Relaxed structures: P-6m2 NbN(10-10) on Pnma FeB(001)

2 cells of NbN(10-10) on 1 of FeB(001), with [1-210] along [010]; the film is strained by −1.1% and −4.7% in the plane and +1.6% along its normal. The learned potential PET-MAD placed the film on the substrate, for up to three pairs of terminations. DFT then relaxed up to 6 Å on each side of the interface, with the rest of the substrate held and the rest of the film rigid, and the same atoms of each slab alone.

The interface (12 B, 12 Fe, 10 N and 10 Nb atoms), relaxed in r2SCAN+rVV10:
44
Lattice="2.9157 0 0 0 5.4772 0 0 0 38.4" pbc="T T F"
Fe 2.187 3.719 7.303
B 0.729 5.282 7.321
B 2.187 0.195 8.253
Fe 0.729 1.758 8.271
Fe 0.729 4.497 9.337
B 2.187 2.934 9.355
Fe 2.187 0.98 10.305
B 0.729 2.543 10.286
Fe 2.187 3.719 11.37
B 0.729 5.282 11.389
B 2.187 0.195 12.32
Fe 0.729 1.758 12.338
B 2.187 2.934 13.422
Fe 0.729 4.497 13.404
B 0.729 2.554 14.346
Fe 2.187 1.005 14.373
Fe 2.187 3.713 15.435
B 0.729 5.316 15.43
B 2.187 0.223 16.363
Fe 0.729 1.821 16.384
Fe 0.729 4.533 17.395
B 2.187 2.992 17.592
Fe 2.186 0.995 18.351
B 0.729 2.793 18.593
N 0.729 0.51 20.035
N 0.729 3.224 20.034
Nb 2.187 4.629 20.783
Nb 2.187 1.871 20.853
N 2.187 0.514 22.532
N 2.187 3.268 22.528
Nb 0.729 1.892 23.409
Nb 0.729 4.63 23.394
N 0.73 0.524 25.122
N 0.73 3.262 25.122
Nb 2.185 1.893 25.995
Nb 2.185 4.632 25.995
N 2.184 0.525 27.72
N 2.184 3.263 27.72
Nb 0.726 1.894 28.593
Nb 0.726 4.633 28.593
N 0.727 0.524 30.293
N 0.727 3.263 30.293
Nb 2.185 1.897 31.181
Nb 2.185 4.636 31.181

The strained slab of P-6m2 NbN(10-10) alone (10 N and 10 Nb atoms), relaxed in r2SCAN+rVV10:
20
Lattice="2.9157 0 0 0 5.4772 0 0 0 25.6" pbc="T T F"
N 0.726 0.644 7.263
N 0.726 3.383 7.263
Nb 2.185 2.014 7.897
Nb 2.185 4.752 7.897
N 2.185 0.644 9.66
N 2.185 3.383 9.66
Nb 0.727 2.014 10.535
Nb 0.727 4.752 10.535
N 0.729 0.644 12.268
N 0.729 3.383 12.268
Nb 2.184 2.014 13.141
Nb 2.184 4.753 13.141
N 2.183 0.645 14.866
N 2.183 3.384 14.866
Nb 0.725 2.015 15.739
Nb 0.725 4.753 15.739
N 0.726 0.645 17.439
N 0.726 3.383 17.439
Nb 2.184 2.017 18.327
Nb 2.184 4.756 18.327

The interface (12 B, 12 Fe, 10 N and 10 Nb atoms), relaxed in r2SCAN+rVV10:
44
Lattice="2.9157 0 0 0 5.4772 0 0 0 38.4" pbc="T T F"
Fe 2.187 0.98 7.249
B 0.729 2.543 7.231
Fe 2.187 3.719 8.315
B 0.729 5.282 8.333
B 2.187 0.195 9.265
Fe 0.729 1.758 9.283
Fe 0.729 4.497 10.349
B 2.187 2.934 10.367
Fe 2.187 0.98 11.317
B 0.729 2.543 11.299
Fe 2.187 3.719 12.383
B 0.729 5.282 12.401
B 2.187 0.195 13.332
Fe 0.729 1.758 13.35
B 2.186 2.982 14.429
Fe 0.728 4.544 14.438
Fe 2.185 1.01 15.348
B 0.728 2.607 15.349
Fe 2.185 3.767 16.492
B 0.727 5.379 16.48
Fe 0.727 1.862 17.309
B 2.185 0.367 17.419
Fe 0.727 4.701 18.437
B 2.184 2.227 18.64
N 2.183 2.17 20.08
N 2.182 4.869 20.078
Nb 0.724 0.772 20.836
Nb 0.724 3.537 20.885
N 0.724 2.158 22.573
N 0.724 4.908 22.568
Nb 2.182 0.796 23.437
Nb 2.182 3.534 23.447
N 2.183 2.167 25.162
N 2.183 4.905 25.162
Nb 0.722 0.797 26.035
Nb 0.722 3.536 26.035
N 0.721 2.167 27.76
N 0.721 4.906 27.76
Nb 2.179 0.798 28.634
Nb 2.179 3.537 28.634
N 2.18 2.167 30.333
N 2.18 4.906 30.333
Nb 0.722 0.801 31.221
Nb 0.722 3.54 31.221
